Relaxed structures from a DFT study of the aqueous equilibrium [SiO(OH)3]⁻ + C3H6O3 ⇌ [Si(C3H4O3)(OH)3]⁻ + H2O; ligand, in any protonation state: L-lactate

They can include metastable forms and fragments. Learned potentials proposed many of the starting structures.

A dissolved species (3 C, 7 H, 6 O and 1 Si atoms, charge -1, singlet), relaxed in B3LYP-D4 in a continuum of water:
17
pbc="F F F"
Si -0.604 0.856 1.122
O 0.546 0.851 -0.107
C 0.469 -0.061 -1.19
C 1.666 -1.007 -1.203
C -0.855 -0.814 -1.069
O -1.234 -1.636 -1.91
O -1.508 -0.494 -0.004
H 0.438 0.508 -2.136
H 2.598 -0.427 -1.275
H 1.611 -1.685 -2.067
H 1.694 -1.608 -0.28
O -0.501 -0.325 2.306
O -2.011 1.75 1.007
O 0.162 2.077 2.028
H -0.845 -1.188 2.037
H -2.709 1.317 0.497
H 1.084 1.887 2.244

A dissolved species (3 C, 7 H, 6 O and 1 Si atoms, charge -1, singlet), relaxed in B3LYP-D4 in a continuum of water:
17
pbc="F F F"
Si 0.776 -1.115 -0.289
O -0.087 -0.323 0.92
C -1.082 0.628 0.589
C -0.714 2.02 1.093
C -1.255 0.594 -0.929
O -0.42 -0.21 -1.497
O -2.101 1.267 -1.524
H -2.042 0.314 1.036
H 0.223 2.365 0.629
H -1.514 2.737 0.856
H -0.581 1.996 2.185
O 1.754 -1.888 0.892
O 1.998 -0.285 -1.091
O 0.265 -2.554 -0.984
H 2.87 -0.456 -0.708
H -0.332 -2.441 -1.736
H 2.244 -2.65 0.556

A dissolved species (3 C, 7 H, 6 O and 1 Si atoms, charge -1, singlet), relaxed in B3LYP-D4 in a continuum of water:
17
pbc="F F F"
Si 0.485 0.904 -0.961
O 0.857 -0.377 0.065
C -0.163 -1.228 0.557
C -0.138 -1.297 2.08
C -1.493 -0.701 0.021
O -1.34 0.343 -0.722
O -2.579 -1.229 0.28
H -0.023 -2.242 0.139
H -0.313 -0.3 2.515
H 0.842 -1.664 2.419
H -0.913 -1.986 2.445
O 0.225 0.59 -2.592
O 0.016 2.415 -0.405
O 2.147 1.323 -1.066
H 1.021 0.732 -3.124
H -0.935 2.502 -0.248
H 2.304 2.215 -1.403

A dissolved species with 12 outer waters (3 C, 31 H, 18 O and 1 Si atoms, charge -1, singlet), relaxed in B3LYP-D4 in a continuum of water:
53
pbc="F F F"
Si 0.328 0.011 -0.13
O 1.355 -0.018 -1.478
C 1.069 -0.87 -2.582
C 2.158 -1.92 -2.765
C -0.296 -1.491 -2.306
O -0.887 -2.258 -3.085
O -0.772 -1.14 -1.172
H 0.981 -0.255 -3.495
H 3.126 -1.422 -2.925
H 1.941 -2.55 -3.639
H 2.231 -2.56 -1.873
O 0.468 -1.236 0.976
O -0.973 1.054 -0.056
O 1.313 1.099 0.755
H -0.208 -1.951 0.926
H -1.855 0.657 -0.233
H 2.185 0.75 1.045
O 2.735 2.279 -2.227
H 2.494 2.899 -1.509
H 2.279 1.448 -1.966
O -1.454 3.642 3.135
H -1.312 3.761 2.158
H -0.921 4.335 3.553
O 1.643 -1.103 3.402
H 1.185 -1.203 2.527
H 1.163 -0.361 3.807
O -2.403 -0.56 2.597
H -2.954 -0.549 3.393
H -1.638 0.041 2.793
O -0.001 -2.62 -5.679
H -0.305 -2.488 -4.75
H -0.816 -2.669 -6.199
O -1.698 -2.941 1.26
H -2.223 -2.936 0.432
H -2.037 -2.18 1.78
O -3.139 -2.749 -1.213
H -2.473 -2.668 -1.928
H -3.816 -3.357 -1.546
O -3.486 -0.153 0.026
H -3.431 -1.028 -0.41
H -3.22 -0.318 0.958
O 1.736 3.652 0.072
H 2.351 4.049 0.707
H 1.604 2.711 0.379
O -1.048 3.732 0.447
H -1.075 2.76 0.262
H -0.097 3.941 0.324
O -0.276 1.137 3.148
H 0.291 1.19 2.346
H -0.678 2.035 3.226
O 3.634 0.036 1.858
H 3.056 -0.366 2.55
H 4.164 0.7 2.323
